Relaxed structures from a DFT study of interstitial H near the interface of HfO2/SiO2 on Si(110)

They can include metastable forms and reference structures, such as a clean host or a free molecule. Learned potentials proposed many of the starting structures, and made any amorphous part.

A periodic cell (H5Hf34O130Si122, charge -1), relaxed in r2SCAN:
291
Lattice="10.8885 0 0 0 11.549 0 -0.6497 0.8591 35.8661" pbc="T T T"
Si 2.378 5.844 0.144
Si 6.705 7.947 0.24
Si 2.538 9.839 0.242
Si 8.009 5.964 0.314
Si 1.143 7.901 0.297
Si 7.877 10.024 0.303
Si 6.737 3.941 0.353
Si 1.218 0.209 0.531
Si 6.467 0.367 0.487
Si 8.086 2.026 0.476
Si 2.559 2.13 0.454
Si 1.08 3.935 0.519
Si 3.903 5.953 2.064
Si 5.292 7.894 2.166
Si 3.867 9.786 2.224
Si 9.306 9.845 2.245
Si 5.33 4.055 2.273
Si 9.315 5.968 2.302
Si 10.701 7.905 2.274
Si 5.163 0.195 2.38
Si 10.759 0.153 2.433
Si 9.421 2.079 2.385
Si 3.908 2.166 2.364
Si 10.673 4.043 2.432
Si 2.572 5.979 4.101
Si 6.62 0.179 4.227
Si 7.972 2.11 4.235
Si 6.642 4.062 4.223
Si 7.986 5.989 4.228
Si 1.17 7.886 4.2
Si 6.598 7.888 4.152
Si 2.553 9.786 4.201
Si 7.978 9.803 4.195
Si 1.228 0.176 4.296
Si 2.526 2.148 4.26
Si 1.189 4.079 4.292
Si 5.266 0.197 6.141
Si 5.27 4.059 6.133
Si 3.897 5.977 6.084
Si 9.344 5.986 6.149
Si 5.264 7.89 6.091
Si 10.726 7.893 6.147
Si 3.919 9.812 6.13
Si 9.341 9.809 6.135
Si 10.707 0.19 6.154
Si 3.917 2.133 6.151
Si 9.35 2.127 6.163
Si 10.709 4.065 6.211
Si 1.21 0.196 8.028
Si 6.594 7.893 8.025
Si 6.617 0.207 8.064
Si 2.561 2.133 8.072
Si 7.988 2.134 8.097
Si 1.196 4.053 8.134
Si 6.623 4.055 8.061
Si 2.566 5.968 8.062
Si 7.975 5.988 8.052
Si 1.214 7.907 8.061
Si 2.572 9.827 8.072
Si 7.961 9.812 8.06
Si 9.4 6.006 9.916
Si 10.683 11.736 9.868
Si 3.881 2.146 10.023
Si 9.391 2.132 10.01
Si 5.299 4.037 10.009
Si 3.904 5.94 10.029
Si -0.15 7.929 9.972
Si 5.236 7.895 9.952
Si 3.898 9.836 10.042
Si 9.334 9.825 9.977
Si 5.26 11.762 9.987
Si -0.174 4.082 10.068
Si 2.349 2.182 11.845
Si 6.846 4.034 11.813
Si 8.082 6.011 11.814
Si 6.691 7.889 11.78
Si 1.107 11.743 11.753
Si 1.234 7.884 11.879
Si 6.66 11.784 11.868
Si 8.103 2.071 11.984
Si 2.535 5.955 11.985
Si 8.026 9.834 11.951
Si 2.514 9.86 11.988
Si 1.014 4.086 12.127
Si 5.354 4.113 13.53
Si 5.138 0.463 13.619
Si 3.809 2.359 13.594
Si 5.378 8.023 13.683
Si -0.136 11.735 13.711
Si 4.057 6.026 13.802
Si 9.279 6.021 13.821
Si -0.068 7.805 13.799
Si 4.097 9.943 13.771
Si 9.491 9.707 13.856
Si 9.216 1.919 14.121
Si 10.437 4.012 14.162
O 1.239 11.89 14.665
H 5.841 0.756 14.87
H 8.281 6.239 14.905
O 6.377 8.346 14.942
O 3.257 2.802 15.117
O 5.607 3.964 15.197
O 0.866 7.833 15.185
O 3.485 5.492 15.285
O 8.763 9.346 15.296
O 8.227 1.505 15.396
O 3.886 9.725 15.4
O 0.259 4.248 15.655
Si 4.08 4.046 15.848
Si 7.273 9.248 15.939
O 6.843 10.812 16.075
Si 1.256 11.571 16.243
O 0.439 10.18 16.373
Si 7.607 0.6 16.627
Si 0.935 8.652 16.576
Si 3.457 9.952 16.925
O 2.705 11.392 16.92
O 0.501 1.185 17.003
Si -0.135 4.529 17.195
O 2.425 8.72 17.208
O 9.396 5.415 17.321
O 4.022 3.938 17.43
O 7.172 8.524 17.354
O 6.521 1.425 17.521
O 8.788 11.662 17.622
O -0.052 8.045 17.667
O 10.412 3.194 18.03
O 1.052 5.295 17.984
O 4.538 9.988 18.124
Si 0.476 1.957 18.406
O 7.048 5.929 18.61
Si 8.636 5.791 18.683
O 1.935 2.339 19.006
Si 6.51 1.838 19.105
O 8.984 7.365 19.142
Hf 6.853 7.972 19.206
Si 10.48 8.037 19.227
O 7.295 3.212 19.302
Hf 3.645 3.758 19.362
Hf 9.114 11.165 19.497
O -0.11 1.033 19.633
Si 1.247 5.581 19.596
O 4.999 2.089 19.735
O 4.783 7.972 19.682
Si 4.248 9.55 19.689
O 2.833 5.616 19.817
O 10.386 9.484 19.942
O 7.714 9.664 19.884
O 7.268 0.659 19.973
O 9.005 5.012 20.05
O 0.594 7.026 19.978
O 2.747 9.853 20.144
O 0.578 4.399 20.459
O 5.022 4.827 20.482
Hf 7.003 4.595 20.707
O 5.248 10.198 20.778
O 6.709 6.766 20.99
Hf 1.615 1.488 21.087
O 2.987 3.003 21.142
Hf 4.503 6.682 21.44
O 9.053 11.32 21.528
Hf 6.938 10.826 21.652
O 3.191 0.522 21.788
Hf 10.09 4.673 21.914
Hf 4.601 2.159 21.969
O 6.396 3.12 22.031
O 3.092 7.994 22.028
O 0.737 11.219 21.989
O 9.558 7.491 22.062
Hf 10.02 9.459 22.224
Hf 2.502 10.026 22.167
O 8.092 5.095 22.477
O 9.438 2.871 22.578
O 7.806 9.25 22.59
O 5.696 0.561 22.655
O 1.021 2.18 22.842
O 3.413 5.585 22.786
Hf 7.753 7.163 22.819
O 0.525 5.565 22.98
O 0.959 8.801 22.963
O 5.614 7.423 23.091
Hf 10.121 0.906 23.236
Hf 1.781 6.989 23.47
O 3.823 2.864 23.746
Hf 7.588 2.963 23.758
O 3.798 10.074 23.763
O 8.239 0.996 23.855
O 9.798 10.488 23.892
O 5.998 4.645 24.392
Hf 4.05 4.852 24.525
Hf 4.895 8.524 24.643
O 6.287 10.17 24.584
Hf 4.985 11.754 24.581
Hf 1.893 2.286 24.761
O 8.32 6.898 24.762
O 3.333 7.123 24.832
O 0.163 1.154 25.028
O 6.207 1.89 25.011
O 8.378 3.952 25.234
O 3.133 0.793 25.265
O 2.105 4.262 25.255
O 0.675 6.79 25.387
Hf 8.282 10.451 25.393
O 5.849 7.055 25.942
Hf 7.204 5.377 25.971
O 9.819 9.253 26.068
Hf 9.794 7.354 26.153
O 8.809 11.953 26.473
O 3.917 5.369 26.634
O 4.503 9.206 26.583
O 5.166 11.68 26.615
Hf 1.754 5.633 26.811
O 1.622 2.019 26.887
Hf 6.54 2.039 26.999
O 7.347 9.688 27.013
Hf -0.165 11.99 27.051
O 6.243 4.102 27.241
O 8.556 6.143 27.348
O 1.67 10.764 27.34
Hf 3.2 0.695 27.443
Hf 4.482 7.342 27.424
O 4.517 2.316 27.631
O 0.148 4.656 27.585
O 2.445 7.48 27.618
H 8.135 2.621 27.668
O -0.153 7.382 28.043
Hf 5.785 10.244 27.955
Hf 1.111 8.983 28.282
Hf 4.472 4.184 28.364
O 2.503 4.455 28.44
O -0.414 1.672 28.486
O 10.369 10.417 28.548
O 6.71 12.219 28.56
Hf 1.043 2.976 28.689
O 5.315 8.519 28.92
Hf 9.731 5.597 28.966
O 5.039 6.046 28.978
O 4.147 11.298 29.055
O 2.495 1.702 29.339
O 8.196 4.579 29.744
Si 9.706 10.55 30.025
Si 7.274 0.812 30.088
O 0.175 4.236 30.13
O 1.846 8.95 30.057
O 8.174 11.018 30.184
O 4.688 3.255 30.291
O 8.197 2.077 30.446
Hf 4.048 1.076 30.559
Hf 5.465 7.232 30.567
O 9.732 9.058 30.578
O 9.747 6.579 30.71
O 7.343 7.708 30.786
O -0.216 11.495 30.904
O 5.961 0.771 31.015
Si 8.125 3.597 31.011
Si 8.891 7.838 31.209
O 4.072 8.337 31.402
Si 2.478 8.458 31.475
Si 0.04 3.835 31.705
Si 5.212 4.006 31.675
O 4.985 5.583 31.651
O 0.535 2.289 31.784
O 6.786 3.733 31.902
O 1.839 7.017 31.88
O 9.355 3.886 32.062
Si -0.113 0.866 32.205
O 3.272 11.781 32.159
O 1.046 4.667 32.66
O 2.055 9.468 32.664
O 4.371 3.155 32.803
O 8.824 8.175 32.803
O 9.317 1.051 32.899
Si 1.293 6.197 33.143
Si 2.318 10.976 33.172
O 0.882 11.717 33.262
O -0.152 6.667 33.662
Si 9.55 7.637 34.109
Si 4.32 3.079 34.419
Si 8.94 1.136 34.461
O 2.277 6.39 34.451
O 2.814 10.862 34.735
O 8.099 2.473 34.864
O 2.779 3.078 34.916
H 5.148 8.756 34.921
O 8.156 11.315 34.867
O 4.999 1.704 34.979
O 5.08 4.419 34.959
O 8.484 6.789 34.984
O 10.2 8.839 34.992
O -0.564 1.277 35.249
H -0.516 4.608 35.249

A periodic cell (H5Hf34O130Si122, net moment 1 μB), relaxed in r2SCAN:
291
Lattice="10.8885 0 0 0 11.549 0 -0.6497 0.8591 35.8661" pbc="T T T"
Si 2.391 5.852 0.151
Si 6.706 7.964 0.241
Si 2.533 9.858 0.249
Si 6.747 3.952 0.334
Si 8.011 5.984 0.282
Si 1.164 7.907 0.313
Si 7.895 10.03 0.308
Si 2.572 2.134 0.448
Si 1.215 0.226 0.531
Si 6.485 0.37 0.493
Si 8.093 2.039 0.483
Si 1.094 3.941 0.517
Si 3.917 5.959 2.066
Si 5.298 7.903 2.168
Si 3.877 9.797 2.22
Si 9.316 9.848 2.248
Si 5.343 4.061 2.261
Si 9.324 5.972 2.276
Si 10.711 7.909 2.278
Si 5.175 0.202 2.381
Si 10.756 0.164 2.429
Si 9.424 2.091 2.392
Si 3.92 2.173 2.357
Si 10.685 4.049 2.429
Si 2.583 5.981 4.102
Si 6.631 0.182 4.229
Si 7.979 2.114 4.242
Si 6.65 4.066 4.217
Si 7.997 5.991 4.211
Si 1.18 7.887 4.203
Si 6.607 7.889 4.152
Si 2.56 9.79 4.196
Si 7.986 9.804 4.197
Si 1.236 0.181 4.289
Si 2.535 2.152 4.254
Si 1.198 4.082 4.292
Si 5.274 0.196 6.142
Si 3.925 2.132 6.148
Si 5.279 4.058 6.129
Si 3.906 5.975 6.086
Si 9.352 5.985 6.139
Si 5.273 7.888 6.092
Si 10.735 7.891 6.148
Si 3.927 9.81 6.127
Si 9.351 9.807 6.135
Si 10.716 0.189 6.151
Si 9.36 2.126 6.167
Si 10.717 4.064 6.211
Si 7.984 5.983 8.047
Si 6.603 7.888 8.028
Si 1.219 11.74 8.027
Si 6.626 0.202 8.064
Si 2.569 2.128 8.07
Si 7.997 2.128 8.1
Si 1.204 4.048 8.135
Si 6.632 4.05 8.059
Si 2.575 5.962 8.063
Si 1.223 7.901 8.063
Si 2.58 9.821 8.07
Si 7.97 9.807 8.061
Si 9.408 5.998 9.915
Si 10.693 11.727 9.87
Si 3.89 2.136 10.022
Si 9.4 2.122 10.014
Si 5.308 4.027 10.008
Si 3.913 5.93 10.031
Si -0.141 7.919 9.975
Si 5.245 7.885 9.957
Si 3.908 9.827 10.04
Si 9.344 9.815 9.978
Si 5.268 11.753 9.986
Si -0.167 4.073 10.07
Si 2.36 2.169 11.849
Si 6.853 4.02 11.815
Si 8.088 5.997 11.813
Si 6.697 7.877 11.79
Si 1.118 11.73 11.756
Si 1.242 7.872 11.885
Si 6.67 11.771 11.867
Si 8.113 2.057 11.99
Si 2.541 5.942 11.988
Si 2.524 9.847 11.987
Si 8.032 9.821 11.95
Si 1.023 4.071 12.13
Si 5.364 4.098 13.534
Si 5.153 0.446 13.621
Si 3.821 2.342 13.599
Si 5.379 8.005 13.694
Si -0.126 11.707 13.713
Si 4.061 6.008 13.805
Si 9.284 5.998 13.821
Si -0.066 7.782 13.803
Si 4.104 9.93 13.771
Si 9.493 9.684 13.855
Si 9.229 1.894 14.127
Si 10.446 3.991 14.165
O 1.246 11.84 14.68
H 5.862 0.737 14.87
H 8.288 6.218 14.909
O 6.361 8.315 14.977
O 3.269 2.779 15.128
O 5.619 3.949 15.206
O 0.856 7.803 15.201
O 3.49 5.475 15.294
O 8.757 9.331 15.299
O 8.247 1.471 15.414
O 3.875 9.727 15.403
O 0.263 4.229 15.669
Si 4.09 4.029 15.845
Si 7.274 9.224 15.946
O 6.835 10.785 16.103
Si 1.249 11.532 16.256
O 0.429 10.145 16.41
Si 7.611 0.572 16.631
Si 0.937 8.618 16.589
Si 3.454 9.927 16.93
O 0.483 1.152 17.003
O 2.689 11.36 16.961
Si -0.127 4.501 17.204
O 2.432 8.686 17.213
O 4.034 3.921 17.435
O 9.408 5.392 17.354
O 7.194 8.504 17.375
O 6.533 1.405 17.537
O 8.777 11.623 17.647
O -0.035 8.005 17.697
O 10.405 3.168 18.044
O 1.063 5.249 18.014
O 4.541 9.949 18.131
Si 0.463 1.923 18.4
O 7.055 5.881 18.65
Si 8.647 5.755 18.713
O 1.926 2.306 19.003
Si 6.517 1.794 19.12
O 8.988 7.329 19.172
Hf 6.86 7.933 19.203
Hf 3.646 3.725 19.349
Si 10.488 7.998 19.251
O 7.317 3.155 19.354
Hf 9.111 11.117 19.507
O -0.12 1.004 19.64
Si 1.25 5.542 19.621
O 5.002 2.059 19.747
O 4.787 7.92 19.682
Si 4.245 9.499 19.685
O 2.838 5.583 19.85
O 7.713 9.61 19.934
O 7.254 0.603 19.992
O 0.588 6.98 20.016
O 10.384 9.44 19.98
O 9.005 4.983 20.092
O 2.741 9.803 20.137
O 0.581 4.361 20.492
O 5.025 4.782 20.496
Hf 7.003 4.551 20.73
O 5.236 10.133 20.796
O 6.71 6.722 21.027
Hf 1.611 1.46 21.059
O 2.983 2.964 21.133
Hf 4.498 6.641 21.428
O 9.045 11.281 21.543
Hf 6.924 10.775 21.665
O 3.176 12.033 21.787
Hf 10.095 4.653 21.936
Hf 4.587 2.113 21.957
O 3.095 7.961 22.033
O 0.726 11.201 21.988
O 6.383 3.07 22.067
O 9.541 7.439 22.102
Hf 2.482 9.995 22.145
Hf 9.998 9.424 22.249
O 8.075 5.025 22.526
O 5.653 12.047 22.642
O 9.429 2.87 22.697
O 7.819 9.218 22.668
O 1.003 2.171 22.805
O 3.412 5.563 22.794
Hf 7.738 7.108 22.841
O 0.52 5.54 23.008
O 0.948 8.77 22.95
O 5.61 7.387 23.12
Hf 10.131 0.877 23.207
Hf 1.788 6.968 23.463
O 3.788 2.867 23.726
O 8.197 0.928 23.822
Hf 7.566 2.89 23.762
O 3.757 10.018 23.77
O 9.835 10.507 23.907
O 6.006 4.638 24.453
Hf 4.044 4.822 24.525
Hf 4.872 8.498 24.637
O 6.25 10.142 24.586
Hf 4.909 11.697 24.563
Hf 1.882 2.31 24.719
O 8.35 6.652 24.765
O 6.099 1.834 24.911
O 3.331 7.092 24.853
O 0.149 1.188 25
O 3.069 0.782 25.227
O 2.105 4.283 25.251
Hf 8.233 10.536 25.343
O 0.694 6.817 25.375
O 8.025 3.514 25.62
Hf 7.163 5.394 26.035
O 5.887 7.056 25.991
O 9.614 9.171 25.952
Hf 9.788 7.308 26.132
O 8.817 12.053 26.434
O 3.95 5.378 26.642
O 4.522 9.209 26.59
O 5.119 11.712 26.599
Hf 6.575 2.221 26.825
Hf 1.793 5.681 26.783
O 1.588 2.062 26.866
O 7.337 9.888 27.035
Hf -0.157 12.081 27.013
O 4.486 2.473 27.301
O 1.683 10.831 27.336
Hf 3.209 0.775 27.404
O 8.569 6.125 27.357
O 6.324 4.151 27.451
Hf 4.49 7.351 27.455
O 0.162 4.724 27.559
O 2.454 7.526 27.62
H 8.598 2.579 27.856
Hf 5.733 10.281 27.947
O -0.164 7.458 28.014
Hf 1.119 9.038 28.27
O -0.51 1.835 28.395
Hf 4.44 4.169 28.394
O 2.485 4.529 28.448
O 10.352 10.483 28.45
O 6.69 1.053 28.478
Hf 1.043 3.057 28.667
O 5.346 8.531 28.925
Hf 9.777 5.67 28.99
O 4.993 6.05 28.997
O 4.172 11.393 29.032
O 2.554 1.812 29.273
O 8.259 4.591 29.708
Si 9.591 10.598 29.886
O 8.057 11.098 29.923
Si 7.242 0.949 30.006
O 0.195 4.299 30.124
O 1.787 8.982 30.064
O 4.686 3.263 30.287
O 9.543 9.101 30.405
O 8.23 2.127 30.464
Hf 4.039 1.117 30.582
Hf 5.421 7.23 30.595
O 9.753 6.65 30.714
O -0.374 11.531 30.821
O 7.296 7.647 30.895
O 5.958 0.822 30.962
Si 8.15 3.656 31.013
Si 8.857 7.887 31.207
O 4.027 8.362 31.368
Si 2.433 8.464 31.475
O 0.492 2.291 31.692
Si 0.053 3.858 31.697
Si 5.202 4.02 31.683
O 4.912 5.584 31.664
O 6.791 3.81 31.863
O 1.813 7.015 31.863
Si -0.188 0.878 32.136
O 9.371 3.949 32.061
O 3.24 11.772 32.127
O 1.069 4.659 32.658
O 2.026 9.462 32.672
O 4.397 3.114 32.79
O 8.925 8.305 32.771
O 9.278 1.092 32.882
Si 1.284 6.2 33.146
O 0.825 11.704 33.149
Si 2.269 10.984 33.15
O -0.175 6.655 33.637
Si 9.567 7.676 34.09
Si 4.336 3.063 34.419
O 2.27 6.411 34.441
Si 8.95 1.151 34.462
O 2.758 10.914 34.706
O 8.12 2.488 34.875
O 2.792 3.07 34.901
O 5.099 4.411 34.93
O 8.443 6.85 34.906
H 5.148 8.783 34.921
O 8.176 11.327 34.869
O 5.017 1.692 34.974
O 10.235 8.843 34.996
O -0.524 1.279 35.2
H -0.503 4.624 35.246

A periodic cell (H5Hf34O130Si122, net moment 1 μB), relaxed in r2SCAN:
291
Lattice="10.8885 0 0 0 11.549 0 -0.6497 0.8591 35.8661" pbc="T T T"
Si 2.414 5.898 0.17
Si 6.764 3.997 0.333
Si 8.021 6.033 0.286
Si 1.19 7.949 0.322
Si 6.724 8.016 0.251
Si 2.555 9.902 0.264
Si 7.925 10.074 0.316
Si 1.238 0.269 0.55
Si 6.517 0.411 0.51
Si 8.115 2.09 0.494
Si 2.59 2.177 0.47
Si 1.117 3.987 0.53
Si 3.943 6.004 2.075
Si 5.321 7.947 2.177
Si 3.905 9.841 2.225
Si 5.365 4.104 2.258
Si 9.341 6.016 2.275
Si 10.73 7.951 2.278
Si 9.339 9.892 2.254
Si 5.201 0.246 2.389
Si 10.774 0.208 2.438
Si 9.445 2.137 2.401
Si 3.944 2.217 2.369
Si 10.703 4.095 2.438
Si 2.599 6.016 4.103
Si 6.651 0.216 4.239
Si 7.993 2.148 4.246
Si 6.669 4.102 4.216
Si 8.013 6.025 4.209
Si 1.201 7.922 4.202
Si 6.627 7.924 4.159
Si 2.575 9.826 4.193
Si 8.003 9.838 4.198
Si 1.255 0.219 4.294
Si 2.55 2.186 4.258
Si 1.216 4.119 4.301
Si 5.279 0.213 6.144
Si 10.724 0.208 6.148
Si 5.287 4.077 6.122
Si 3.917 5.997 6.088
Si 9.364 6.006 6.138
Si 5.282 7.906 6.089
Si 10.744 7.909 6.141
Si 3.937 9.83 6.126
Si 9.365 9.83 6.136
Si 9.372 2.149 6.17
Si 3.936 2.154 6.153
Si 10.725 4.082 6.212
Si 1.226 0.197 8.022
Si 7.985 5.985 8.037
Si 6.612 7.896 8.023
Si 7.974 9.809 8.049
Si 6.63 0.206 8.065
Si 2.568 2.131 8.066
Si 7.997 2.129 8.095
Si 1.205 4.052 8.139
Si 6.637 4.054 8.053
Si 2.576 5.96 8.06
Si 1.226 7.902 8.061
Si 2.58 9.821 8.061
Si 9.4 5.982 9.911
Si 5.243 7.872 9.943
Si 10.686 11.713 9.856
Si 3.884 2.129 10.019
Si 9.394 2.106 10.008
Si 5.3 4.015 9.994
Si 3.913 5.923 10.025
Si -0.15 7.901 9.966
Si 3.907 9.813 10.029
Si 9.341 9.802 9.968
Si 5.259 11.743 9.976
Si -0.176 4.056 10.067
Si 1.111 11.712 11.74
Si 2.353 2.149 11.848
Si 6.839 3.997 11.805
Si 8.074 5.973 11.807
Si 6.686 7.854 11.783
Si 1.234 7.846 11.874
Si 8.016 9.799 11.931
Si 6.658 11.751 11.858
Si 8.102 2.037 11.977
Si 2.537 5.92 11.973
Si 2.508 9.822 11.962
Si 1.017 4.053 12.126
Si 5.355 4.07 13.527
Si 5.141 0.412 13.613
Si 3.812 2.312 13.604
Si 5.36 7.978 13.677
Si 4.081 9.901 13.738
Si -0.138 11.681 13.692
Si 4.049 5.98 13.795
Si 9.273 5.971 13.814
Si -0.083 7.759 13.783
Si 9.478 9.662 13.825
Si 9.224 1.875 14.107
Si 10.442 3.966 14.149
O 1.23 11.804 14.68
H 5.847 0.675 14.873
H 8.289 6.187 14.915
O 6.325 8.3 14.983
O 3.269 2.745 15.149
O 5.619 3.928 15.209
O 0.827 7.796 15.202
O 3.482 5.45 15.299
O 8.741 9.323 15.283
O 8.245 1.442 15.411
O 3.828 9.701 15.378
O 0.261 4.209 15.671
Si 4.09 4.007 15.832
Si 7.263 9.201 15.921
O 6.825 10.754 16.147
Si 1.235 11.512 16.251
O 0.402 10.137 16.448
Si 7.604 0.556 16.618
Si 0.913 8.606 16.581
Si 3.429 9.9 16.901
O 0.484 1.144 17.006
O 2.672 11.336 16.968
Si -0.114 4.488 17.199
O 2.407 8.665 17.217
O 4.041 3.909 17.438
O 9.427 5.386 17.38
O 7.203 8.463 17.358
O 6.532 1.398 17.534
O -0.049 7.985 17.704
O 8.77 11.624 17.66
O 1.082 5.226 18.027
O 10.416 3.167 18.066
O 4.525 9.911 18.107
Si 0.468 1.914 18.395
Si 8.659 5.739 18.729
O 7.064 5.851 18.676
O 1.931 2.296 19.012
Si 6.521 1.78 19.108
O 8.983 7.315 19.199
Hf 6.861 7.918 19.166
Hf 3.642 3.703 19.33
Si 10.487 7.987 19.253
O 7.325 3.136 19.371
Hf 9.125 11.118 19.498
O -0.11 0.997 19.647
Si 1.26 5.536 19.625
Si 4.221 9.463 19.65
O 4.777 7.887 19.666
O 5.008 2.045 19.752
O 2.85 5.58 19.871
O 7.708 9.599 19.91
O 7.256 0.59 19.988
O 0.586 6.969 20.026
O 10.377 9.424 19.996
O 9.01 4.972 20.117
O 2.72 9.766 20.125
O 0.597 4.36 20.515
O 5.027 4.75 20.503
Hf 7.005 4.533 20.732
O 5.207 10.103 20.765
O 6.693 6.703 21.04
Hf 1.613 1.458 21.055
O 2.994 2.946 21.14
Hf 4.486 6.612 21.386
Hf 6.907 10.734 21.601
O 9.034 11.272 21.553
O 3.178 12.015 21.776
Hf 4.599 2.086 21.941
Hf 10.102 4.655 21.942
O 3.1 7.948 22.037
O 0.725 11.193 21.997
O 6.391 3.05 22.088
O 9.539 7.421 22.132
Hf 2.482 9.986 22.123
Hf 9.984 9.414 22.247
O 8.069 5.004 22.553
O 7.793 9.195 22.641
O 5.66 11.999 22.626
O 9.447 2.864 22.705
O 1.015 2.16 22.818
O 3.406 5.557 22.79
Hf 7.72 7.097 22.828
O 0.946 8.766 22.942
O 0.521 5.541 23.029
O 5.598 7.362 23.135
Hf 10.144 0.864 23.215
Hf 1.794 6.972 23.447
O 3.775 2.872 23.715
Hf 7.589 2.894 23.762
O 3.769 10.009 23.761
O 8.235 0.953 23.894
O 9.817 10.489 23.915
O 5.995 4.647 24.514
Hf 4.026 4.803 24.504
Hf 4.865 8.488 24.613
O 6.262 10.127 24.633
Hf 4.94 11.677 24.552
Hf 1.901 2.301 24.711
O 6.069 1.846 24.822
O 8.338 6.635 24.786
O 3.323 7.087 24.868
O 0.184 1.165 25.01
O 3.104 0.783 25.247
O 2.111 4.285 25.25
O 0.695 6.837 25.379
Hf 8.251 10.559 25.376
O 7.955 3.49 25.684
Hf 7.139 5.428 26.047
O 5.899 7.092 26.025
O 9.612 9.163 25.974
Hf 9.785 7.305 26.106
O 8.868 12.047 26.472
O 4.503 9.235 26.591
O 5.203 11.81 26.622
O 3.97 5.393 26.653
Hf 6.474 2.288 26.754
Hf 1.82 5.696 26.752
O 1.603 2.1 26.876
Hf -0.127 12.117 27.039
O 7.349 9.918 27.084
O 4.452 2.601 27.183
Hf 3.247 0.836 27.401
O 8.586 6.121 27.385
O 1.744 10.879 27.365
O 0.182 4.749 27.528
Hf 4.478 7.358 27.464
O 6.393 4.217 27.606
O 2.45 7.554 27.608
Hf 5.695 10.246 27.917
O -0.151 7.475 28.024
Hf 1.153 9.093 28.251
Hf 4.403 4.2 28.428
O 6.809 1.434 28.491
O -0.455 1.836 28.452
O 2.47 4.604 28.475
O -0.495 10.49 28.453
Hf 1.05 3.082 28.679
Hf 9.892 5.811 28.939
O 5.314 8.538 28.942
H 7.504 4.405 28.965
O 4.955 6.075 29.029
O 4.26 11.47 29.017
O 2.638 1.894 29.254
O 8.165 4.62 29.678
O 8.066 11.216 29.785
Si 9.568 10.627 29.856
Si 7.295 1.072 29.979
O 0.168 4.403 30.081
O 1.765 9.03 30.05
O 4.708 3.319 30.308
O 9.387 9.126 30.333
Hf 4.094 1.165 30.603
O 8.296 2.2 30.551
Hf 5.343 7.271 30.646
O 9.644 6.679 30.684
O -0.416 11.515 30.849
O 6.018 0.898 30.935
O 7.211 7.652 30.982
Si 8.131 3.696 31.101
Si 8.781 7.931 31.223
O 3.98 8.444 31.389
Si 2.383 8.534 31.491
O 0.421 2.363 31.556
Si 0.057 3.946 31.656
Si 5.159 4.071 31.729
O 4.834 5.625 31.701
O 6.768 3.915 31.885
O 1.772 7.078 31.852
O 9.374 4.122 32.025
Si -0.2 0.944 32.108
O 3.294 11.775 32.103
O 1.095 4.706 32.612
O 1.947 9.551 32.65
O 4.394 3.113 32.798
O 8.953 8.376 32.759
O 9.297 1.181 32.888
Si 2.279 11.056 33.149
O 0.888 11.866 33.094
Si 1.274 6.249 33.151
O -0.21 6.664 33.589
Si 9.577 7.721 34.09
Si 4.35 3.086 34.45
O 2.261 6.47 34.425
Si 8.978 1.202 34.485
O 2.76 10.967 34.691
O 8.156 2.547 34.877
O 2.805 3.11 34.907
O 5.131 4.441 34.902
O 8.433 6.913 34.881
H 5.17 8.841 34.923
O 8.197 11.376 34.858
O 5.039 1.717 34.978
O -0.603 8.874 34.967
O -0.483 1.303 35.189
H -0.466 4.676 35.244
